Relaxed structures: amorphous Ta0.8Ti0.2O2.4 on 4H-SiC

The learned potential PET-MAD made the insulator by melting and quenching. DFT then relaxed each cell, the stacks only partly.

A periodic stack with two interfaces, and hydrogen caps where the channel is cut (C120H24O72Si120Ta20Ti5), relaxed in r2SCAN:
361
Lattice="9.2284 5.328 0 -9.2284 5.328 0 0 0 43.5252" pbc="T T T"
Si 1.55 7.984 -0.002
Si 4.602 2.715 0.093
Si -6.151 5.264 0.062
Si -3.122 5.329 0.053
Si 3.067 5.345 0.063
Si 4.603 7.963 0.109
C -0.029 7.111 0.536
C -1.532 9.77 0.453
C -0.009 1.787 0.556
C 1.544 4.416 0.612
C -1.536 4.454 0.553
C -6.143 7.079 0.615
C 1.518 9.754 0.641
C -4.616 4.412 0.684
C 4.612 4.477 0.666
C -3.111 7.106 0.667
C 3.058 7.098 0.69
C 6.152 7.103 0.673
Si -1.531 9.767 2.448
Si -0.002 1.776 2.478
Si -4.615 4.436 2.546
Si -1.534 4.442 2.489
Si 1.537 4.431 2.507
Si 4.616 4.45 2.537
Si -6.151 7.097 2.515
Si -3.08 7.104 2.53
Si -0.009 7.108 2.473
Si 3.071 7.102 2.545
Si 6.155 7.1 2.533
Si 1.528 9.763 2.514
C -1.538 0.888 3.142
C 1.538 0.888 3.142
C -6.152 3.552 3.142
C -3.076 3.552 3.142
C 0 3.552 3.142
C 3.076 3.552 3.142
C 6.152 3.552 3.142
C -4.614 6.216 3.142
C -1.538 6.216 3.142
C 1.538 6.216 3.142
C 4.614 6.216 3.142
C 0 8.88 3.142
Si -1.538 0.888 5.036
Si 1.538 0.888 5.036
Si -6.152 3.552 5.036
Si -3.076 3.552 5.036
Si 0 3.552 5.036
Si 3.076 3.552 5.036
Si 6.152 3.552 5.036
Si -4.614 6.216 5.036
Si -1.538 6.216 5.036
Si 1.538 6.216 5.036
Si 4.614 6.216 5.036
Si 0 8.88 5.036
C -3.076 1.776 5.666
C 0 1.776 5.666
C 3.076 1.776 5.666
C -7.69 4.44 5.666
C -4.614 4.44 5.666
C -1.538 4.44 5.666
C 1.538 4.44 5.666
C 4.614 4.44 5.666
C 7.69 4.44 5.666
C -3.076 7.104 5.666
C 0 7.104 5.666
C 3.076 7.104 5.666
Si -3.076 1.776 7.554
Si 0 1.776 7.554
Si 3.076 1.776 7.554
Si -7.69 4.44 7.554
Si -4.614 4.44 7.554
Si -1.538 4.44 7.554
Si 1.538 4.44 7.554
Si 4.614 4.44 7.554
Si 7.69 4.44 7.554
Si -3.076 7.104 7.554
Si 0 7.104 7.554
Si 3.076 7.104 7.554
C 0 0 8.178
C -4.614 2.664 8.178
C -1.538 2.664 8.178
C 1.538 2.664 8.178
C 4.614 2.664 8.178
C -6.152 5.328 8.178
C -3.076 5.328 8.178
C 0 5.328 8.178
C 3.076 5.328 8.178
C 6.152 5.328 8.178
C -1.538 7.992 8.178
C 1.538 7.992 8.178
Si 0 0 10.071
Si -4.614 2.664 10.071
Si -1.538 2.664 10.071
Si 1.538 2.664 10.071
Si 4.614 2.664 10.071
Si -6.152 5.328 10.071
Si -3.076 5.328 10.071
Si 0 5.328 10.071
Si 3.076 5.328 10.071
Si 6.152 5.328 10.071
Si -1.538 7.992 10.071
Si 1.538 7.992 10.071
C -3.076 1.776 10.702
C 0 1.776 10.702
C 3.076 1.776 10.702
C -7.69 4.44 10.702
C -4.614 4.44 10.702
C -1.538 4.44 10.702
C 1.538 4.44 10.702
C 4.614 4.44 10.702
C 7.69 4.44 10.702
C -3.076 7.104 10.702
C 0 7.104 10.702
C 3.076 7.104 10.702
H -3.076 1.776 11.772
H 0 1.776 11.772
H 3.076 1.776 11.772
H -7.69 4.44 11.772
H -4.614 4.44 11.772
H -1.538 4.44 11.772
H 1.538 4.44 11.772
H 4.614 4.44 11.772
H 7.69 4.44 11.772
H -3.076 7.104 11.772
H 0 7.104 11.772
H 3.076 7.104 11.772
H -3.076 1.776 15.632
H 0 1.776 15.632
H 3.076 1.776 15.632
H -7.69 4.44 15.632
H -4.614 4.44 15.632
H -1.538 4.44 15.632
H 1.538 4.44 15.632
H 4.614 4.44 15.632
H 7.69 4.44 15.632
H -3.076 7.104 15.632
H 0 7.104 15.632
H 3.076 7.104 15.632
C -3.076 1.776 16.702
C 0 1.776 16.702
C 3.076 1.776 16.702
C -7.69 4.44 16.702
C -4.614 4.44 16.702
C -1.538 4.44 16.702
C 1.538 4.44 16.702
C 4.614 4.44 16.702
C 7.69 4.44 16.702
C -3.076 7.104 16.702
C 0 7.104 16.702
C 3.076 7.104 16.702
Si 0 0 17.333
Si -4.614 2.664 17.333
Si -1.538 2.664 17.333
Si 1.538 2.664 17.333
Si 4.614 2.664 17.333
Si -6.152 5.328 17.333
Si -3.076 5.328 17.333
Si 0 5.328 17.333
Si 3.076 5.328 17.333
Si 6.152 5.328 17.333
Si -1.538 7.992 17.333
Si 1.538 7.992 17.333
C 0 0 19.227
C -4.614 2.664 19.227
C -1.538 2.664 19.227
C 1.538 2.664 19.227
C 4.614 2.664 19.227
C -6.152 5.328 19.227
C -3.076 5.328 19.227
C 0 5.328 19.227
C 3.076 5.328 19.227
C 6.152 5.328 19.227
C -1.538 7.992 19.227
C 1.538 7.992 19.227
Si -3.076 1.776 19.85
Si 0 1.776 19.85
Si 3.076 1.776 19.85
Si -7.69 4.44 19.85
Si -4.614 4.44 19.85
Si -1.538 4.44 19.85
Si 1.538 4.44 19.85
Si 4.614 4.44 19.85
Si 7.69 4.44 19.85
Si -3.076 7.104 19.85
Si 0 7.104 19.85
Si 3.076 7.104 19.85
C -3.076 1.776 21.738
C 0 1.776 21.738
C 3.076 1.776 21.738
C -7.69 4.44 21.738
C -4.614 4.44 21.738
C -1.538 4.44 21.738
C 1.538 4.44 21.738
C 4.614 4.44 21.738
C 7.69 4.44 21.738
C -3.076 7.104 21.738
C 0 7.104 21.738
C 3.076 7.104 21.738
Si -1.538 0.888 22.369
Si 1.538 0.888 22.369
Si -6.152 3.552 22.369
Si -3.076 3.552 22.369
Si 0 3.552 22.369
Si 3.076 3.552 22.369
Si 6.152 3.552 22.369
Si -4.614 6.216 22.369
Si -1.538 6.216 22.369
Si 1.538 6.216 22.369
Si 4.614 6.216 22.369
Si 0 8.88 22.369
C -1.538 0.888 24.262
C 1.538 0.888 24.262
C -6.152 3.552 24.262
C -3.076 3.552 24.262
C 0 3.552 24.262
C 3.076 3.552 24.262
C 6.152 3.552 24.262
C -4.614 6.216 24.262
C -1.538 6.216 24.262
C 1.538 6.216 24.262
C 4.614 6.216 24.262
C 0 8.88 24.262
Si -3.074 1.778 24.925
Si -0.002 1.768 24.895
Si -7.691 4.442 24.891
Si -4.604 4.446 24.91
Si -1.537 4.439 24.908
Si 1.544 4.443 24.889
Si 4.617 4.439 24.872
Si 7.686 4.443 24.881
Si -6.151 7.097 24.883
Si -3.076 7.107 24.885
Si 0.002 7.097 24.899
Si 3.074 7.101 24.9
C 4.624 4.44 26.737
C 0 1.753 26.779
C -7.691 4.441 26.773
C -1.525 4.441 26.8
C 1.566 4.44 26.768
C -4.579 4.467 26.811
C 7.681 4.453 26.761
C -6.145 7.086 26.774
C -3.073 7.127 26.766
C 0.002 7.092 26.809
C 3.075 7.099 26.801
C -3.072 1.785 26.887
Si 1.55 2.647 27.346
Si -4.634 2.696 27.437
Si 4.603 2.666 27.357
Si -6.146 5.32 27.406
Si 0.031 5.301 27.427
Si 3.105 5.312 27.406
Si 6.143 5.307 27.405
Si -1.539 8.014 27.361
Si 1.532 7.996 27.392
Si -0.012 10.632 27.42
Si -1.497 2.673 27.453
Si -3.027 5.378 27.453
O 1.498 2.665 28.962
O 4.549 2.753 29.002
O -6.186 5.178 29.049
O -1.515 8.108 29.003
O -1.264 2.745 29.086
O -4.875 2.816 29.053
O 0.116 5.127 29.059
O 3.319 5.211 29.052
O 6.018 5.153 29.09
O -2.865 5.636 29.066
O 1.523 8.109 29.051
O -0.13 10.448 29.052
Ta 0.198 3.476 30.125
Ta 4.671 4.33 30.096
Ta 2.959 8.937 30.154
Ti -2.268 6.834 30.395
Ta -0.327 9.145 30.488
O -0.681 7.351 31.134
O -3.249 8.264 31.057
O 1.948 4.027 31.206
O 1.336 9.381 31.226
O 0.481 1.964 31.432
O 3.373 7.407 31.375
O -0.81 4.254 31.622
O -5.331 4.488 31.749
O 7.821 4.619 31.844
O 4.939 4.932 31.911
O -2.922 5.736 31.881
O -5.77 7.045 31.863
O -3.093 2.538 32.328
Ti 1.894 2.625 32.251
Ta -4.882 2.865 32.736
Ta -4.485 6.219 32.898
Ta -2.05 4.111 32.99
Ta 6.364 4.13 33.006
O -3.64 7.815 33.576
O -3.946 4.43 33.777
O 1.85 2.949 34.131
O -1.479 5.548 34.236
O 5.744 5.45 34.303
O 3.342 7.701 34.286
O -1.365 3.067 34.417
O -5.583 6.154 34.549
O -1.401 9.146 34.584
O 1.444 9.48 35.245
Ta -0.829 4.483 35.668
O 0.963 5.084 35.691
Ta 2.061 3.514 35.853
O 3.673 4.311 35.932
Ta 2.681 8.081 36.041
Ta -0.236 9.077 36.03
Ta 5.405 5.746 36.152
Ta -5.529 5.988 36.365
O -2.414 1.443 36.681
O 0.086 2.901 36.692
O 3.941 6.83 36.723
O 1.023 7.55 36.729
O 2.418 1.849 36.89
O -5.675 4.201 36.935
O -3.988 6.808 36.921
O -1.639 5.129 37.147
O 8.891 5.233 37.125
O 5.954 4.274 37.165
O -1.301 7.88 37.356
Ti -0.641 1.633 37.819
Ti -3.038 8.018 37.923
Ti -0.717 6.309 38.514
O 0.437 4.953 38.979
O 0.738 1.522 39.171
O -1.819 2.137 39.172
O -2.478 6.491 39.256
O 5.556 3.326 39.612
O -7.074 4.588 39.638
O 5.142 6.028 39.59
O 2.84 4.493 39.684
O 2.717 7.138 39.701
O -4.264 3.464 39.813
O 0.144 7.212 39.78
O -5.391 6.636 40.175
Ta 1.418 5.84 40.377
Ta -3.117 2.11 40.503
Ta 4.44 4.61 40.587
Ta -7.443 6.279 40.601
Ta 3.162 8.7 40.626
Ta -3.587 6.895 40.784
O 1.738 2.474 41.846
O 0.285 5.309 41.844
O -8.843 5.498 41.773
O 5.909 5.555 41.85
O -2.014 7.727 41.812
O -1.839 2.63 41.874
O -3.361 5.419 41.943
O 3.088 5.371 41.93
O 1.771 7.906 41.897
O 4.66 2.969 41.964
O -6.196 5.036 41.962
O 4.569 7.921 41.996
Si -9.169 5.349 43.394
Si -1.625 7.95 43.39
Si 1.563 2.639 43.476
Si -1.58 2.662 43.493
Si 0.035 5.325 43.47
Si 6.128 5.371 43.494

A periodic stack with two interfaces, and hydrogen caps where the channel is cut (C120H24O72Si120Ta20Ti5), relaxed in r2SCAN:
361
Lattice="9.2284 5.328 0 -9.2284 5.328 0 0 0 42.9347" pbc="T T T"
Si 1.552 2.679 0.01
Si 3.09 5.32 0.014
Si 6.138 5.324 0.008
Si 1.518 7.983 0.038
Si -6.151 5.266 0.081
Si -3.095 5.346 0.076
Si -4.603 7.992 0.092
C -1.508 9.78 0.488
C -0.021 1.821 0.584
C -4.614 4.403 0.634
C 1.528 4.455 0.58
C -6.16 7.072 0.632
C -0.036 7.108 0.559
C 3.061 7.096 0.639
C 6.137 7.106 0.6
C 4.612 4.442 0.675
C -1.555 4.458 0.671
C -3.082 7.106 0.696
C 1.527 9.755 0.657
Si -3.08 1.778 2.505
Si -0.007 1.785 2.49
Si -4.613 4.428 2.53
Si -1.537 4.443 2.529
Si 1.534 4.443 2.501
Si 4.615 4.442 2.533
Si -6.154 7.094 2.525
Si -3.07 7.105 2.539
Si -0.012 7.104 2.487
Si 3.077 7.102 2.521
Si -1.527 9.767 2.46
Si 1.532 9.765 2.526
C -1.538 0.888 3.142
C 1.538 0.888 3.142
C -6.152 3.552 3.142
C -3.076 3.552 3.142
C 0 3.552 3.142
C 3.076 3.552 3.142
C 6.152 3.552 3.142
C -4.614 6.216 3.142
C -1.538 6.216 3.142
C 1.538 6.216 3.142
C 4.614 6.216 3.142
C 0 8.88 3.142
Si -1.538 0.888 5.036
Si 1.538 0.888 5.036
Si -6.152 3.552 5.036
Si -3.076 3.552 5.036
Si 0 3.552 5.036
Si 3.076 3.552 5.036
Si 6.152 3.552 5.036
Si -4.614 6.216 5.036
Si -1.538 6.216 5.036
Si 1.538 6.216 5.036
Si 4.614 6.216 5.036
Si 0 8.88 5.036
C -3.076 1.776 5.666
C 0 1.776 5.666
C 3.076 1.776 5.666
C -7.69 4.44 5.666
C -4.614 4.44 5.666
C -1.538 4.44 5.666
C 1.538 4.44 5.666
C 4.614 4.44 5.666
C 7.69 4.44 5.666
C -3.076 7.104 5.666
C 0 7.104 5.666
C 3.076 7.104 5.666
Si -3.076 1.776 7.554
Si 0 1.776 7.554
Si 3.076 1.776 7.554
Si -7.69 4.44 7.554
Si -4.614 4.44 7.554
Si -1.538 4.44 7.554
Si 1.538 4.44 7.554
Si 4.614 4.44 7.554
Si 7.69 4.44 7.554
Si -3.076 7.104 7.554
Si 0 7.104 7.554
Si 3.076 7.104 7.554
C 0 0 8.178
C -4.614 2.664 8.178
C -1.538 2.664 8.178
C 1.538 2.664 8.178
C 4.614 2.664 8.178
C -6.152 5.328 8.178
C -3.076 5.328 8.178
C 0 5.328 8.178
C 3.076 5.328 8.178
C 6.152 5.328 8.178
C -1.538 7.992 8.178
C 1.538 7.992 8.178
Si 0 0 10.071
Si -4.614 2.664 10.071
Si -1.538 2.664 10.071
Si 1.538 2.664 10.071
Si 4.614 2.664 10.071
Si -6.152 5.328 10.071
Si -3.076 5.328 10.071
Si 0 5.328 10.071
Si 3.076 5.328 10.071
Si 6.152 5.328 10.071
Si -1.538 7.992 10.071
Si 1.538 7.992 10.071
C -3.076 1.776 10.702
C 0 1.776 10.702
C 3.076 1.776 10.702
C -7.69 4.44 10.702
C -4.614 4.44 10.702
C -1.538 4.44 10.702
C 1.538 4.44 10.702
C 4.614 4.44 10.702
C 7.69 4.44 10.702
C -3.076 7.104 10.702
C 0 7.104 10.702
C 3.076 7.104 10.702
H -3.076 1.776 11.772
H 0 1.776 11.772
H 3.076 1.776 11.772
H -7.69 4.44 11.772
H -4.614 4.44 11.772
H -1.538 4.44 11.772
H 1.538 4.44 11.772
H 4.614 4.44 11.772
H 7.69 4.44 11.772
H -3.076 7.104 11.772
H 0 7.104 11.772
H 3.076 7.104 11.772
H -3.076 1.776 15.632
H 0 1.776 15.632
H 3.076 1.776 15.632
H -7.69 4.44 15.632
H -4.614 4.44 15.632
H -1.538 4.44 15.632
H 1.538 4.44 15.632
H 4.614 4.44 15.632
H 7.69 4.44 15.632
H -3.076 7.104 15.632
H 0 7.104 15.632
H 3.076 7.104 15.632
C -3.076 1.776 16.702
C 0 1.776 16.702
C 3.076 1.776 16.702
C -7.69 4.44 16.702
C -4.614 4.44 16.702
C -1.538 4.44 16.702
C 1.538 4.44 16.702
C 4.614 4.44 16.702
C 7.69 4.44 16.702
C -3.076 7.104 16.702
C 0 7.104 16.702
C 3.076 7.104 16.702
Si 0 0 17.333
Si -4.614 2.664 17.333
Si -1.538 2.664 17.333
Si 1.538 2.664 17.333
Si 4.614 2.664 17.333
Si -6.152 5.328 17.333
Si -3.076 5.328 17.333
Si 0 5.328 17.333
Si 3.076 5.328 17.333
Si 6.152 5.328 17.333
Si -1.538 7.992 17.333
Si 1.538 7.992 17.333
C 0 0 19.227
C -4.614 2.664 19.227
C -1.538 2.664 19.227
C 1.538 2.664 19.227
C 4.614 2.664 19.227
C -6.152 5.328 19.227
C -3.076 5.328 19.227
C 0 5.328 19.227
C 3.076 5.328 19.227
C 6.152 5.328 19.227
C -1.538 7.992 19.227
C 1.538 7.992 19.227
Si -3.076 1.776 19.85
Si 0 1.776 19.85
Si 3.076 1.776 19.85
Si -7.69 4.44 19.85
Si -4.614 4.44 19.85
Si -1.538 4.44 19.85
Si 1.538 4.44 19.85
Si 4.614 4.44 19.85
Si 7.69 4.44 19.85
Si -3.076 7.104 19.85
Si 0 7.104 19.85
Si 3.076 7.104 19.85
C -3.076 1.776 21.738
C 0 1.776 21.738
C 3.076 1.776 21.738
C -7.69 4.44 21.738
C -4.614 4.44 21.738
C -1.538 4.44 21.738
C 1.538 4.44 21.738
C 4.614 4.44 21.738
C 7.69 4.44 21.738
C -3.076 7.104 21.738
C 0 7.104 21.738
C 3.076 7.104 21.738
Si -1.538 0.888 22.369
Si 1.538 0.888 22.369
Si -6.152 3.552 22.369
Si -3.076 3.552 22.369
Si 0 3.552 22.369
Si 3.076 3.552 22.369
Si 6.152 3.552 22.369
Si -4.614 6.216 22.369
Si -1.538 6.216 22.369
Si 1.538 6.216 22.369
Si 4.614 6.216 22.369
Si 0 8.88 22.369
C -1.538 0.888 24.262
C 1.538 0.888 24.262
C -6.152 3.552 24.262
C -3.076 3.552 24.262
C 0 3.552 24.262
C 3.076 3.552 24.262
C 6.152 3.552 24.262
C -4.614 6.216 24.262
C -1.538 6.216 24.262
C 1.538 6.216 24.262
C 4.614 6.216 24.262
C 0 8.88 24.262
Si -3.077 1.79 24.878
Si -0.002 1.769 24.915
Si -7.69 4.44 24.922
Si -4.613 4.439 24.888
Si -1.537 4.442 24.885
Si 1.542 4.441 24.89
Si 4.606 4.439 24.86
Si -6.15 7.1 24.915
Si -3.072 7.098 24.888
Si 0.003 7.097 24.867
Si 3.083 7.092 24.918
Si -1.533 9.763 24.89
C 4.612 4.435 26.705
C 0.018 7.084 26.726
C -3.07 1.813 26.751
C -0.004 1.759 26.836
C -4.61 4.441 26.752
C 1.549 4.431 26.779
C -1.529 4.452 26.766
C -6.139 7.098 26.843
C -3.057 7.087 26.781
C 3.101 7.066 26.843
C -1.535 9.756 26.791
C 1.539 9.761 26.852
Si 6.136 5.359 27.259
Si -4.605 2.685 27.436
Si -1.546 2.687 27.414
Si 1.536 2.663 27.413
Si -3.082 5.313 27.4
Si 0.016 5.318 27.359
Si -4.569 8.012 27.365
Si -1.505 7.961 27.371
Si 1.546 7.951 27.391
Si -6.118 5.303 27.458
Si 3.102 5.259 27.465
Si -0.02 10.638 27.487
O 5.956 5.49 28.856
O 1.48 2.804 29.047
O -1.609 2.888 29.039
O 4.857 2.871 28.978
O -1.302 7.838 29.003
O 1.416 7.771 29.014
O -4.62 2.874 29.057
O 3.14 4.952 29.118
O -5.981 5.192 29.087
O -3.094 5.216 29.053
O 0.038 5.323 29.055
O 9.101 5.259 29.141
Ti 0.048 7.168 30.047
Ta 5.175 4.354 30.141
Ti -1.748 4.322 30.191
Ta 1.517 4.098 30.437
Ta -4.888 4.266 30.424
O 6.92 4.782 30.936
Ta -0.466 10.283 31.009
O -0.153 3.729 31.112
O 1.581 5.977 31.241
O -1.399 6.186 31.162
O -3.151 4.022 31.287
O 0.162 8.579 31.271
O 3.429 8.251 31.424
O 4.234 5.361 31.501
O -4.012 8.335 31.545
O 0.928 0.805 31.573
O 2.555 3.121 31.698
O -5.561 5.64 31.702
Ta 3.002 6.69 32.452
Ta -6.924 6.403 32.824
Ta 4.134 3.767 32.924
Ta -1.584 6.34 33.046
O 8.243 5.164 33.109
O -0.528 4.943 33.563
O 2.935 5.064 33.612
O 4.642 6.969 33.633
O 1.852 7.588 33.696
O -0.915 7.916 33.734
O 0.994 2.295 33.802
O 3.708 2.209 34.003
O 5.767 3.861 33.996
O -7.08 4.968 33.972
O -3.151 6.29 34.003
O -2.066 2.465 34.282
Ti -0.409 3.242 34.307
Ta -1.532 9.59 34.578
Ta 5.588 7.277 35.198
Ta 1.971 8.7 35.191
O -5.297 3.341 35.359
Ta -3.914 7.618 35.443
O 6.692 5.596 35.747
O 0.192 9.523 35.688
O -0.375 3.972 35.979
O -2.249 8.224 36.013
O 0.198 1.526 36.446
O 4.577 3.623 36.5
O 1.937 7.236 36.498
O -3.283 3.313 36.603
O -4.267 6.14 36.605
O 4.475 6.202 36.579
O -6.788 4.702 36.749
Ta -4.773 4.404 37.002
Ta -8.69 5.302 37.436
Ta 0.382 3.255 37.508
O 1.795 4.461 37.532
Ti 2.872 5.973 37.468
Ta 5.924 4.768 37.587
O 8.07 4.831 37.876
O 1.088 1.627 38.625
O 4.096 4.846 38.726
O -0.798 3.73 38.801
O -4.948 4.045 38.813
O 6.048 6.27 38.764
O -3.133 8.586 38.776
O -7.62 4.556 39.145
O -2.439 5.831 39.133
O 3.017 7.082 39.073
O -5.419 6.753 39.536
Ta -3.375 7.215 40.039
Ta 2.841 8.751 40.048
Ta 4.63 6.032 40.128
Ta -7.158 6.484 40.204
Ti -1.605 4.568 40.3
O -1.877 7.82 41.21
O 4.43 7.876 41.211
O 0.519 0.32 41.287
O 1.789 2.653 41.299
O -1.757 2.974 41.292
O -6.134 5.046 41.331
O -0.234 5.274 41.264
O 3.257 5.372 41.322
O 5.964 5.413 41.308
O 1.642 8.04 41.33
O -3.125 5.398 41.374
O -4.491 8.011 41.43
Si 0.078 0.064 42.836
Si -1.606 7.97 42.825
Si -1.581 2.719 42.902
Si -0.043 5.325 42.908
Si 4.589 7.963 42.926
